Relaxed structures from a DFT study of an adatom of Au on the S face on free-standing monolayer MoSSe (Janus 2H)

They can include metastable forms and reference structures, such as a clean host or a free molecule. Learned potentials proposed many of the starting structures, and made any amorphous part.

A slab (AuMo36S36Se36, charge +2, net moment 1 μB), relaxed in r2SCAN+rVV10:
109
Lattice="19.4219 0 0 -9.7109 16.8198 0 0 0 19" pbc="T T F"
Se 0.004 1.873 6.818
Se 3.237 1.868 6.818
Se 6.473 1.869 6.812
Se 9.712 1.869 6.813
Se 12.948 1.868 6.818
Se 16.18 1.875 6.817
Se -1.619 4.669 6.818
Se 1.62 4.672 6.816
Se 4.856 4.671 6.813
Se 8.092 4.671 6.812
Se 11.329 4.671 6.813
Se 14.564 4.673 6.815
Se -3.237 7.474 6.816
Se 0.001 7.474 6.817
Se 3.238 7.475 6.814
Se 6.474 7.475 6.813
Se 9.71 7.475 6.813
Se 12.947 7.474 6.814
Se -4.857 10.279 6.817
Se -1.618 10.278 6.818
Se 1.62 10.279 6.817
Se 4.856 10.278 6.816
Se 8.092 10.279 6.818
Se 11.329 10.276 6.815
Se -6.476 13.083 6.818
Se -3.237 13.083 6.816
Se 0.002 13.083 6.817
Se 3.239 13.083 6.818
Se 6.471 13.075 6.817
Se 9.714 13.073 6.817
Se -8.086 15.885 6.818
Se -4.855 15.886 6.816
Se -1.618 15.886 6.814
Se 1.618 15.886 6.815
Se 4.849 15.886 6.818
Se 8.093 15.885 6.85
Mo 0.03 0.016 8.519
Mo 3.242 -0.001 8.513
Mo 6.475 0.002 8.507
Mo 9.71 0.002 8.507
Mo 12.943 -0.001 8.513
Mo 16.157 0.017 8.517
Mo -1.619 2.801 8.512
Mo 1.621 2.808 8.513
Mo 4.857 2.804 8.507
Mo 8.092 2.803 8.505
Mo 11.328 2.804 8.507
Mo 14.565 2.808 8.511
Mo 0.001 5.605 8.509
Mo 3.239 5.606 8.507
Mo 6.475 5.605 8.505
Mo 9.71 5.605 8.505
Mo 12.945 5.606 8.507
Mo 16.183 5.605 8.508
Mo -1.618 8.407 8.51
Mo 1.621 8.409 8.509
Mo 4.857 8.408 8.507
Mo 8.092 8.407 8.508
Mo 11.328 8.407 8.507
Mo 14.564 8.408 8.508
Mo -3.238 11.214 8.51
Mo 0.002 11.214 8.51
Mo 3.239 11.213 8.509
Mo 6.471 11.209 8.513
Mo 9.714 11.208 8.512
Mo 12.945 11.212 8.509
Mo -8.094 14.017 8.512
Mo -4.856 14.018 8.509
Mo -1.618 14.018 8.508
Mo 1.62 14.019 8.509
Mo 4.858 14.017 8.513
Mo 8.093 13.982 8.516
S 0.007 1.881 10.037
S 3.242 1.872 10.03
S 6.476 1.87 10.024
S 9.709 1.87 10.024
S 12.944 1.871 10.03
S 16.177 1.881 10.036
S -1.619 4.672 10.028
S 1.622 4.677 10.028
S 4.858 4.672 10.024
S 8.092 4.671 10.022
S 11.327 4.672 10.024
S 14.563 4.677 10.028
S -3.238 7.473 10.025
S 0.001 7.474 10.025
S 3.239 7.474 10.024
S 6.474 7.472 10.024
S 9.71 7.472 10.024
S 12.946 7.474 10.024
S -4.857 10.278 10.025
S -1.618 10.278 10.024
S 1.621 10.278 10.025
S 4.853 10.273 10.029
S 8.092 10.273 10.03
S 11.332 10.272 10.029
S -6.473 13.081 10.029
S -3.237 13.084 10.025
S 0.001 13.084 10.025
S 3.237 13.082 10.029
S 6.469 13.07 10.036
S 9.717 13.069 10.036
S -8.078 15.885 10.037
S -4.849 15.886 10.028
S -1.618 15.887 10.024
S 1.612 15.886 10.029
S 4.843 15.886 10.036
S 8.092 15.883 9.969
Au 8.081 15.87 12.188

A slab (AuMo36S36Se36, charge +1), relaxed in r2SCAN+rVV10:
109
Lattice="19.4219 0 0 -9.7109 16.8198 0 0 0 19" pbc="T T F"
Se 0.006 1.878 6.828
Se 3.239 1.87 6.829
Se 6.474 1.87 6.821
Se 9.711 1.87 6.821
Se 12.948 1.87 6.828
Se 16.181 1.879 6.827
Se -1.618 4.673 6.826
Se 1.621 4.674 6.825
Se 4.857 4.672 6.821
Se 8.093 4.672 6.819
Se 11.328 4.671 6.821
Se 14.564 4.675 6.824
Se -3.237 7.475 6.82
Se 0 7.475 6.82
Se 3.238 7.475 6.82
Se 6.475 7.474 6.82
Se 9.71 7.474 6.82
Se 12.947 7.475 6.82
Se -4.855 10.278 6.82
Se -1.618 10.279 6.819
Se 1.619 10.278 6.82
Se 4.855 10.276 6.823
Se 8.093 10.277 6.828
Se 11.331 10.275 6.824
Se -6.472 13.082 6.826
Se -3.236 13.082 6.82
Se 0.001 13.083 6.82
Se 3.237 13.082 6.825
Se 6.47 13.073 6.825
Se 9.718 13.072 6.826
Se -8.081 15.885 6.827
Se -4.852 15.886 6.825
Se -1.618 15.887 6.82
Se 1.616 15.887 6.824
Se 4.847 15.886 6.827
Se 8.094 15.886 6.853
Mo 0.032 0.017 8.524
Mo 3.244 -0.001 8.522
Mo 6.477 0.002 8.514
Mo 9.709 0.002 8.513
Mo 12.942 -0.001 8.521
Mo 16.157 0.018 8.523
Mo -1.618 2.804 8.522
Mo 1.622 2.811 8.522
Mo 4.859 2.805 8.516
Mo 8.093 2.804 8.512
Mo 11.327 2.805 8.515
Mo 14.565 2.811 8.521
Mo -3.239 5.608 8.514
Mo 0.002 5.608 8.515
Mo 3.24 5.608 8.514
Mo 6.475 5.606 8.512
Mo 9.71 5.606 8.512
Mo 12.945 5.608 8.513
Mo -4.856 8.41 8.512
Mo -1.618 8.41 8.511
Mo 1.619 8.41 8.511
Mo 4.857 8.407 8.513
Mo 8.092 8.406 8.515
Mo 11.329 8.406 8.513
Mo -6.473 11.211 8.515
Mo -3.237 11.213 8.511
Mo 0.001 11.213 8.511
Mo 3.237 11.211 8.514
Mo 6.469 11.208 8.52
Mo 9.716 11.207 8.521
Mo -8.091 14.016 8.521
Mo -4.852 14.017 8.515
Mo -1.618 14.017 8.512
Mo 1.617 14.018 8.514
Mo 4.856 14.016 8.519
Mo 8.094 13.982 8.522
S 0.009 1.882 10.045
S 3.245 1.873 10.042
S 6.478 1.871 10.038
S 9.709 1.87 10.037
S 12.942 1.873 10.041
S 16.178 1.882 10.045
S -1.618 4.678 10.039
S 1.623 4.682 10.04
S 4.859 4.674 10.037
S 8.093 4.672 10.035
S 11.327 4.674 10.037
S 14.562 4.682 10.039
S -3.237 7.478 10.036
S 0 7.478 10.036
S 3.238 7.476 10.036
S 6.474 7.472 10.037
S 9.711 7.471 10.037
S 12.948 7.475 10.036
S -4.853 10.277 10.036
S -1.618 10.279 10.034
S 1.617 10.278 10.035
S 4.85 10.271 10.038
S 8.092 10.271 10.04
S 11.335 10.27 10.039
S -6.468 13.079 10.039
S -3.234 13.081 10.036
S -0.001 13.081 10.035
S 3.233 13.08 10.038
S 6.468 13.069 10.044
S 9.719 13.068 10.044
S -8.076 15.885 10.045
S -4.845 15.884 10.039
S -1.618 15.886 10.036
S 1.61 15.885 10.039
S 4.843 15.886 10.044
S 8.094 15.885 9.96
Au 8.103 15.889 12.181

A slab (AuMo36S36Se36, charge +1), relaxed in r2SCAN+rVV10:
109
Lattice="19.4219 0 0 -9.7109 16.8198 0 0 0 19" pbc="T T F"
Se 0.01 1.883 6.995
Se 3.239 1.876 6.988
Se 6.474 1.871 6.976
Se 9.71 1.87 6.972
Se 12.946 1.87 6.979
Se 16.178 1.872 6.982
Se -1.619 4.679 6.982
Se 1.624 4.674 6.99
Se 4.856 4.673 6.981
Se 8.092 4.673 6.973
Se 11.328 4.673 6.973
Se 14.564 4.673 6.979
Se -3.238 7.477 6.974
Se 0.002 7.475 6.979
Se 3.239 7.476 6.979
Se 6.475 7.475 6.976
Se 9.709 7.475 6.974
Se 12.946 7.475 6.972
Se -4.857 10.279 6.972
Se -1.618 10.279 6.972
Se 1.62 10.278 6.975
Se 4.856 10.277 6.979
Se 8.092 10.278 6.981
Se 11.327 10.277 6.976
Se -6.476 13.08 6.975
Se -3.237 13.082 6.971
Se 0 13.082 6.972
Se 3.238 13.081 6.979
Se 6.475 13.076 6.99
Se 9.706 13.077 6.988
Se -8.085 15.88 6.974
Se -4.855 15.887 6.976
Se -1.619 15.886 6.972
Se 1.617 15.885 6.974
Se 4.85 15.882 6.982
Se 8.084 15.87 6.995
Mo 6.475 0.001 8.666
Mo 9.709 0.001 8.664
Mo 12.943 -0.001 8.671
Mo 16.173 0.004 8.676
Mo 1.637 2.816 8.694
Mo 4.862 2.804 8.675
Mo 8.094 2.805 8.665
Mo 11.326 2.805 8.666
Mo 14.559 2.807 8.676
Mo 17.793 2.812 8.676
Mo -3.239 5.611 8.67
Mo -0.001 5.609 8.676
Mo 3.242 5.613 8.676
Mo 6.477 5.607 8.669
Mo 9.711 5.606 8.665
Mo 12.945 5.608 8.666
Mo -1.62 8.411 8.666
Mo 1.62 8.411 8.669
Mo 4.858 8.409 8.67
Mo 8.093 8.407 8.669
Mo 11.329 8.408 8.665
Mo 14.564 8.411 8.664
Mo -3.238 11.213 8.663
Mo 0 11.213 8.665
Mo 3.237 11.212 8.669
Mo 6.471 11.206 8.676
Mo 9.713 11.206 8.675
Mo 12.947 11.211 8.666
Mo -8.09 14.017 8.672
Mo -4.855 14.016 8.664
Mo -1.619 14.017 8.663
Mo 1.617 14.016 8.666
Mo 4.853 14.015 8.676
Mo 8.09 13.996 8.694
Mo -9.702 16.813 8.657
Mo -6.474 16.818 8.672
S -0.015 1.87 10.187
S 3.255 1.865 10.198
S 6.483 1.868 10.192
S 9.709 1.869 10.189
S 12.937 1.87 10.192
S 16.178 1.873 10.192
S -1.625 4.684 10.197
S 1.626 4.692 10.201
S 4.863 4.675 10.197
S 8.096 4.672 10.19
S 11.327 4.674 10.19
S 14.56 4.681 10.192
S -3.24 7.482 10.19
S -0.001 7.482 10.194
S 3.24 7.482 10.195
S 6.476 7.474 10.193
S 9.712 7.472 10.19
S 12.947 7.476 10.189
S -4.855 10.279 10.187
S -1.62 10.281 10.187
S 1.616 10.28 10.191
S 4.851 10.273 10.195
S 8.093 10.27 10.197
S 11.335 10.272 10.192
S -6.469 13.078 10.19
S -3.236 13.082 10.186
S -0.003 13.082 10.188
S 3.23 13.08 10.194
S 6.461 13.066 10.201
S 9.723 13.069 10.198
S -8.09 15.883 10.192
S -4.85 15.883 10.19
S -1.618 15.885 10.187
S 1.611 15.885 10.19
S 4.842 15.885 10.197
S 8.084 15.897 10.19
Au 18.418 0.6 12.029

A slab (AuMo36S36Se36, charge +1), relaxed in r2SCAN+rVV10:
109
Lattice="19.4219 0 0 -9.7109 16.8198 0 0 0 19" pbc="T T F"
Se 0.001 1.871 7.119
Se 3.241 1.869 7.095
Se 6.474 1.869 7.08
Se 9.712 1.87 7.072
Se 12.95 1.871 7.079
Se 16.184 1.872 7.094
Se -1.621 4.672 7.088
Se 1.622 4.671 7.088
Se 4.858 4.67 7.079
Se 8.094 4.671 7.072
Se 11.33 4.672 7.072
Se 14.566 4.672 7.08
Se -3.238 7.476 7.075
Se 0 7.473 7.078
Se 3.238 7.475 7.074
Se 6.475 7.474 7.072
Se 9.711 7.474 7.073
Se 12.946 7.475 7.073
Se -4.857 10.278 7.076
Se -1.619 10.279 7.075
Se 1.618 10.279 7.074
Se 4.856 10.278 7.075
Se 8.094 10.277 7.08
Se 11.327 10.278 7.081
Se -6.477 13.08 7.09
Se -3.239 13.083 7.079
Se 0 13.082 7.074
Se 3.239 13.083 7.077
Se 6.476 13.08 7.087
Se 9.711 13.077 7.095
Se -8.09 15.882 7.119
Se -4.856 15.887 7.089
Se -1.618 15.885 7.075
Se 1.619 15.886 7.074
Se 4.857 15.888 7.087
Se 8.092 15.884 7.117
Mo 0.001 0 8.794
Mo 3.254 0.005 8.796
Mo 6.481 0 8.773
Mo 9.712 0.001 8.765
Mo 12.943 0.001 8.771
Mo 16.17 0.006 8.794
Mo 1.634 2.816 8.795
Mo 4.863 2.806 8.78
Mo 8.096 2.804 8.766
Mo 11.328 2.805 8.766
Mo 14.561 2.807 8.779
Mo 17.791 2.816 8.795
Mo -3.241 5.612 8.772
Mo 0.001 5.61 8.776
Mo 3.242 5.611 8.772
Mo 6.478 5.607 8.766
Mo 9.712 5.606 8.764
Mo 12.945 5.608 8.766
Mo -1.619 8.411 8.767
Mo 1.62 8.41 8.767
Mo 4.857 8.408 8.765
Mo 8.093 8.406 8.767
Mo 11.328 8.406 8.767
Mo 14.565 8.409 8.766
Mo -3.237 11.212 8.768
Mo 0 11.213 8.766
Mo 3.237 11.212 8.767
Mo 6.471 11.207 8.772
Mo 9.71 11.205 8.781
Mo 12.949 11.206 8.774
Mo -4.853 14.014 8.778
Mo -1.617 14.017 8.767
Mo 1.618 14.017 8.766
Mo 4.853 14.015 8.775
Mo 8.088 13.999 8.794
Mo 11.333 13.997 8.797
S 0.001 1.929 10.322
S 3.254 1.877 10.308
S 6.487 1.87 10.296
S 9.712 1.87 10.289
S 12.938 1.871 10.294
S 16.17 1.878 10.307
S -1.627 4.696 10.303
S 1.629 4.695 10.303
S 4.864 4.68 10.295
S 8.096 4.673 10.289
S 11.327 4.673 10.289
S 14.559 4.681 10.296
S -3.24 7.482 10.292
S 0 7.482 10.293
S 3.24 7.481 10.291
S 6.475 7.473 10.289
S 9.711 7.47 10.289
S 12.946 7.474 10.29
S -4.852 10.273 10.292
S -1.618 10.279 10.29
S 1.618 10.279 10.289
S 4.852 10.272 10.291
S 8.087 10.266 10.296
S 11.332 10.267 10.296
S -6.459 13.061 10.305
S -3.231 13.078 10.294
S 0.001 13.081 10.29
S 3.231 13.079 10.293
S 6.458 13.062 10.303
S 9.709 13.064 10.308
S -8.041 15.854 10.323
S -4.83 15.882 10.304
S -1.611 15.885 10.291
S 1.613 15.885 10.29
S 4.833 15.882 10.301
S 8.042 15.856 10.322
Au 0.013 0.007 11.928

A slab (AuMo36S36Se36, net moment 1 μB), relaxed in r2SCAN+rVV10:
109
Lattice="19.4219 0 0 -9.7109 16.8198 0 0 0 19" pbc="T T F"
Se -0.003 1.872 6.764
Se 3.238 1.873 6.763
Se 6.475 1.871 6.766
Se 9.711 1.87 6.767
Se 12.947 1.87 6.767
Se 16.183 1.87 6.767
Se -1.62 4.674 6.767
Se 1.618 4.673 6.768
Se 4.855 4.674 6.767
Se 8.092 4.673 6.767
Se 11.329 4.673 6.767
Se 14.565 4.673 6.767
Se -3.237 7.477 6.767
Se 0 7.476 6.768
Se 3.236 7.476 6.768
Se 6.473 7.477 6.767
Se 9.71 7.476 6.767
Se 12.947 7.476 6.767
Se -4.855 10.279 6.767
Se -1.619 10.28 6.768
Se 1.618 10.28 6.768
Se 4.855 10.28 6.768
Se 8.091 10.279 6.767
Se 11.329 10.278 6.767
Se -6.473 13.08 6.763
Se -3.238 13.083 6.768
Se -0.001 13.083 6.768
Se 3.237 13.083 6.768
Se 6.474 13.083 6.768
Se 9.709 13.08 6.763
Se -8.093 15.886 6.757
Se -4.853 15.886 6.762
Se -1.618 15.886 6.766
Se 1.618 15.886 6.767
Se 4.854 15.886 6.767
Se 8.089 15.887 6.764
Mo 3.239 0.002 8.45
Mo -0.003 0.002 8.452
Mo 6.476 0.002 8.456
Mo 9.711 0.001 8.458
Mo 12.947 0.001 8.458
Mo 16.182 0.002 8.458
Mo -1.621 2.806 8.458
Mo 1.618 2.802 8.457
Mo 4.857 2.806 8.457
Mo 8.093 2.805 8.457
Mo 11.329 2.804 8.458
Mo 14.565 2.805 8.458
Mo -3.238 5.608 8.458
Mo -0.001 5.607 8.458
Mo 3.237 5.607 8.458
Mo 6.474 5.608 8.458
Mo 9.71 5.607 8.458
Mo 12.947 5.608 8.458
Mo -4.856 8.41 8.458
Mo -1.619 8.411 8.458
Mo 1.618 8.411 8.459
Mo 4.855 8.411 8.459
Mo 8.092 8.41 8.458
Mo 11.329 8.41 8.458
Mo -6.474 11.212 8.457
Mo -3.238 11.214 8.458
Mo -0.001 11.214 8.459
Mo 3.237 11.214 8.459
Mo 6.474 11.214 8.459
Mo 9.71 11.212 8.457
Mo -8.093 14.014 8.45
Mo -4.858 14.018 8.457
Mo -1.619 14.018 8.458
Mo 1.618 14.017 8.458
Mo 4.855 14.018 8.459
Mo 8.094 14.019 8.457
S -8.09 15.885 9.949
S -0.003 1.87 9.981
S 3.238 1.869 9.98
S 6.475 1.87 9.98
S 9.71 1.87 9.981
S 12.947 1.87 9.981
S 16.183 1.871 9.981
S -1.62 4.674 9.981
S 1.618 4.671 9.98
S 4.856 4.673 9.981
S 8.092 4.673 9.981
S 11.329 4.673 9.981
S 14.565 4.673 9.981
S -3.238 7.476 9.981
S -0.001 7.476 9.982
S 3.236 7.476 9.982
S 6.473 7.476 9.981
S 9.71 7.476 9.981
S 12.947 7.476 9.981
S -4.856 10.279 9.981
S -1.62 10.28 9.981
S 1.618 10.28 9.982
S 4.855 10.28 9.982
S 8.092 10.279 9.981
S 11.329 10.278 9.98
S -6.476 13.081 9.98
S -3.239 13.084 9.98
S -0.001 13.083 9.981
S 3.237 13.083 9.982
S 6.475 13.084 9.981
S 9.712 13.082 9.981
S -4.855 15.888 9.98
S -1.619 15.887 9.981
S 1.618 15.886 9.981
S 4.854 15.887 9.982
S 8.091 15.888 9.981
Au -7.99 15.849 12.243

A slab (AuMo36S36Se36, net moment 1 μB), relaxed in r2SCAN+rVV10:
109
Lattice="19.4219 0 0 -9.7109 16.8198 0 0 0 19" pbc="T T F"
Se 0.002 1.874 6.764
Se 3.239 1.871 6.769
Se 6.475 1.871 6.769
Se 9.711 1.871 6.769
Se 12.947 1.871 6.769
Se 16.184 1.874 6.764
Se -1.618 4.674 6.77
Se 1.62 4.676 6.769
Se 4.857 4.674 6.769
Se 8.093 4.674 6.77
Se 11.33 4.674 6.769
Se 14.567 4.676 6.769
Se -3.236 7.478 6.77
Se 0.001 7.478 6.77
Se 3.238 7.478 6.77
Se 6.475 7.477 6.77
Se 9.712 7.477 6.77
Se 12.949 7.478 6.77
Se -4.855 10.281 6.771
Se -1.618 10.281 6.771
Se 1.619 10.281 6.771
Se 4.856 10.28 6.77
Se 8.093 10.279 6.77
Se 11.331 10.28 6.77
Se -6.474 13.084 6.771
Se -3.236 13.084 6.771
Se 0.001 13.084 6.771
Se 3.238 13.084 6.771
Se 6.474 13.081 6.767
Se 9.712 13.081 6.767
Se -8.088 15.887 6.765
Se -4.853 15.887 6.769
Se -1.618 15.887 6.77
Se 1.618 15.887 6.769
Se 4.853 15.887 6.765
Se 8.093 15.887 6.76
Mo 0.003 0.004 8.452
Mo 3.24 0.003 8.459
Mo 6.475 0.002 8.46
Mo 9.711 0.002 8.46
Mo 12.947 0.003 8.459
Mo 16.183 0.004 8.452
Mo -1.618 2.803 8.459
Mo 1.621 2.807 8.458
Mo 4.857 2.806 8.46
Mo 8.093 2.805 8.46
Mo 11.33 2.806 8.46
Mo 14.566 2.807 8.458
Mo -3.236 5.608 8.46
Mo 0.001 5.608 8.46
Mo 3.238 5.609 8.46
Mo 6.475 5.608 8.46
Mo 9.712 5.608 8.46
Mo 12.948 5.609 8.46
Mo -4.855 8.412 8.461
Mo -1.618 8.412 8.461
Mo 1.619 8.412 8.461
Mo 4.856 8.411 8.461
Mo 8.093 8.411 8.461
Mo 11.33 8.411 8.461
Mo -6.474 11.215 8.461
Mo -3.236 11.215 8.461
Mo 0.001 11.215 8.461
Mo 3.238 11.215 8.461
Mo 6.474 11.212 8.461
Mo 9.713 11.212 8.461
Mo -8.094 14.02 8.46
Mo -4.855 14.019 8.461
Mo -1.618 14.018 8.461
Mo 1.62 14.019 8.461
Mo 4.858 14.02 8.46
Mo 8.093 14.016 8.455
S 0.003 1.871 9.982
S 3.239 1.872 9.982
S 6.475 1.871 9.983
S 9.712 1.871 9.983
S 12.948 1.872 9.982
S 16.184 1.871 9.982
S -1.618 4.672 9.983
S 1.62 4.674 9.983
S 4.856 4.674 9.983
S 8.093 4.674 9.983
S 11.33 4.674 9.983
S 14.567 4.674 9.983
S -3.236 7.477 9.984
S 0.001 7.477 9.984
S 3.238 7.477 9.984
S 6.475 7.477 9.984
S 9.712 7.477 9.984
S 12.949 7.477 9.984
S -4.855 10.281 9.984
S -1.618 10.281 9.984
S 1.62 10.281 9.984
S 4.856 10.279 9.984
S 8.093 10.279 9.984
S 11.331 10.279 9.984
S -6.475 13.085 9.983
S -3.237 13.084 9.984
S 0.001 13.084 9.984
S 3.239 13.085 9.983
S 6.475 13.082 9.984
S 9.711 13.082 9.984
S -8.091 15.89 9.983
S -4.854 15.888 9.983
S -1.618 15.887 9.984
S 1.619 15.888 9.983
S 4.856 15.89 9.983
S 8.093 15.894 9.952
Au 8.095 16.104 12.24

A slab (AuMo36S36Se36, net moment 1 μB), relaxed in r2SCAN+rVV10:
109
Lattice="19.4219 0 0 -9.7109 16.8198 0 0 0 19" pbc="T T F"
Se -0.012 1.859 6.756
Se 3.229 1.859 6.763
Se 6.464 1.859 6.766
Se 9.699 1.858 6.767
Se 12.935 1.858 6.766
Se 16.17 1.859 6.762
Se -1.632 4.665 6.762
Se 1.609 4.665 6.763
Se 4.845 4.663 6.766
Se 8.081 4.662 6.766
Se 11.317 4.662 6.766
Se 14.553 4.663 6.766
Se -3.249 7.467 6.766
Se -0.012 7.465 6.767
Se 3.226 7.467 6.766
Se 6.463 7.466 6.766
Se 9.699 7.465 6.766
Se 12.936 7.466 6.766
Se -4.867 10.269 6.767
Se -1.63 10.269 6.767
Se 1.607 10.269 6.767
Se 4.843 10.269 6.767
Se 8.081 10.268 6.766
Se 11.318 10.268 6.766
Se -6.485 13.071 6.766
Se -3.249 13.072 6.767
Se -0.012 13.072 6.768
Se 3.225 13.072 6.767
Se 6.461 13.071 6.766
Se 9.699 13.07 6.766
Se -8.102 15.872 6.762
Se -4.868 15.876 6.767
Se -1.63 15.875 6.767
Se 1.607 15.875 6.767
Se 4.844 15.875 6.767
Se 8.079 15.872 6.762
Mo 17.789 2.795 8.45
Mo 9.699 16.807 8.45
Mo 1.609 2.795 8.45
Mo 4.846 2.794 8.456
Mo 8.081 2.793 8.457
Mo 11.317 2.793 8.457
Mo 14.552 2.794 8.456
Mo -0.012 5.594 8.456
Mo 3.227 5.598 8.456
Mo 6.463 5.597 8.457
Mo 9.699 5.597 8.457
Mo 12.935 5.597 8.457
Mo 16.171 5.598 8.456
Mo -1.63 8.399 8.457
Mo 1.607 8.399 8.458
Mo 4.844 8.4 8.457
Mo 8.081 8.4 8.457
Mo 11.318 8.4 8.457
Mo 14.554 8.4 8.457
Mo -3.249 11.203 8.458
Mo -0.012 11.203 8.458
Mo 3.225 11.203 8.458
Mo 6.462 11.203 8.457
Mo 9.699 11.202 8.457
Mo 12.936 11.203 8.457
Mo -4.868 14.006 8.457
Mo -1.63 14.007 8.458
Mo 1.607 14.007 8.458
Mo 4.844 14.006 8.457
Mo 8.08 14.004 8.456
Mo 11.318 14.004 8.456
Mo -6.488 16.811 8.456
Mo -3.249 16.81 8.458
Mo -0.012 16.81 8.458
Mo 3.226 16.81 8.457
Mo 6.464 16.811 8.456
S -0.013 1.858 9.948
S 3.226 1.86 9.98
S 6.463 1.859 9.98
S 9.699 1.859 9.98
S 12.936 1.859 9.98
S 16.172 1.861 9.98
S -1.632 4.662 9.98
S 1.609 4.662 9.98
S 4.845 4.663 9.98
S 8.081 4.662 9.98
S 11.317 4.662 9.98
S 14.554 4.663 9.979
S -3.249 7.466 9.98
S -0.012 7.463 9.98
S 3.226 7.466 9.98
S 6.463 7.466 9.98
S 9.699 7.465 9.98
S 12.936 7.465 9.98
S -4.867 10.269 9.98
S -1.63 10.268 9.981
S 1.607 10.268 9.981
S 4.844 10.269 9.98
S 8.081 10.268 9.98
S 11.318 10.268 9.98
S -6.486 13.071 9.98
S -3.249 13.072 9.981
S -0.012 13.072 9.981
S 3.226 13.072 9.981
S 6.462 13.071 9.98
S 9.699 13.071 9.979
S -8.105 15.874 9.98
S -4.869 15.876 9.98
S -1.631 15.876 9.981
S 1.607 15.876 9.981
S 4.846 15.876 9.98
S 8.082 15.874 9.98
Au -0.04 1.828 12.244

A slab (AuMo36S36Se36, charge +1), relaxed in HSE06:
109
Lattice="19.289 0 0 -9.6445 16.7047 0 0 0 19" pbc="T T F"
Se 0.005 1.861 6.81
Se 3.215 1.856 6.805
Se 6.43 1.858 6.795
Se 9.645 1.857 6.795
Se 12.86 1.856 6.805
Se 16.071 1.861 6.81
Se -1.607 4.639 6.802
Se 1.61 4.641 6.799
Se 4.824 4.639 6.795
Se 8.037 4.64 6.793
Se 11.251 4.639 6.795
Se 14.465 4.641 6.799
Se -3.215 7.424 6.793
Se 0.001 7.423 6.794
Se 3.216 7.424 6.794
Se 6.431 7.424 6.795
Se 9.643 7.423 6.795
Se 12.858 7.424 6.794
Se -4.823 10.208 6.793
Se -1.607 10.208 6.792
Se 1.609 10.209 6.794
Se 4.822 10.206 6.799
Se 8.037 10.208 6.805
Se 11.252 10.206 6.799
Se -6.43 12.993 6.802
Se -3.215 12.993 6.794
Se 0.001 12.994 6.794
Se 3.216 12.993 6.802
Se 6.428 12.987 6.81
Se 9.648 12.986 6.81
Se -8.03 15.777 6.81
Se -4.82 15.778 6.799
Se -1.607 15.778 6.794
Se 1.606 15.778 6.799
Se 4.817 15.778 6.81
Se 8.038 15.777 6.844
Mo 0.028 0.016 8.503
Mo 3.223 -0.001 8.491
Mo 6.433 0.002 8.479
Mo 9.642 0.002 8.479
Mo 12.853 -0.001 8.491
Mo 16.048 0.016 8.504
Mo -1.607 2.786 8.493
Mo 1.611 2.792 8.491
Mo 4.825 2.786 8.482
Mo 8.037 2.785 8.478
Mo 11.25 2.786 8.482
Mo 14.464 2.792 8.491
Mo -3.217 5.57 8.481
Mo 0.002 5.57 8.481
Mo 3.218 5.57 8.479
Mo 6.431 5.568 8.478
Mo 9.644 5.567 8.478
Mo 12.856 5.57 8.479
Mo 4.823 8.349 8.479
Mo 8.037 8.349 8.482
Mo 11.252 8.349 8.479
Mo -4.823 8.352 8.476
Mo -1.607 8.352 8.476
Mo 1.608 8.352 8.477
Mo -6.428 11.133 8.481
Mo -3.214 11.136 8.476
Mo 0 11.137 8.476
Mo 3.214 11.134 8.481
Mo 6.425 11.13 8.491
Mo 9.65 11.13 8.491
Mo -8.034 13.919 8.493
Mo -4.819 13.921 8.481
Mo -1.607 13.921 8.477
Mo 1.605 13.921 8.481
Mo 4.821 13.92 8.492
Mo 8.038 13.889 8.504
S 0.01 1.875 10.01
S 3.224 1.861 10.003
S 6.434 1.858 9.996
S 9.641 1.857 9.996
S 12.851 1.861 10.002
S 16.065 1.875 10.01
S -1.608 4.65 10
S 4.826 4.643 9.996
S 8.037 4.64 9.994
S 11.249 4.642 9.996
S 1.612 4.652 9.999
S 14.462 4.652 9.999
S -3.215 7.428 9.994
S 0 7.428 9.994
S 3.215 7.425 9.994
S 6.429 7.42 9.996
S 9.645 7.42 9.996
S 12.86 7.424 9.994
S -4.819 10.206 9.994
S -1.607 10.208 9.991
S 1.604 10.207 9.994
S 4.815 10.199 9.999
S 8.037 10.198 10.003
S 11.26 10.198 9.999
S -6.421 12.987 10
S -3.211 12.991 9.994
S -0.003 12.991 9.994
S 3.207 12.988 10
S 6.419 12.975 10.01
S 9.657 12.974 10.01
S -8.015 15.775 10.009
S -4.809 15.775 9.999
S -1.607 15.776 9.994
S 1.596 15.775 9.999
S 4.802 15.776 10.01
S 8.039 15.776 9.955
Au 8.051 15.783 12.208
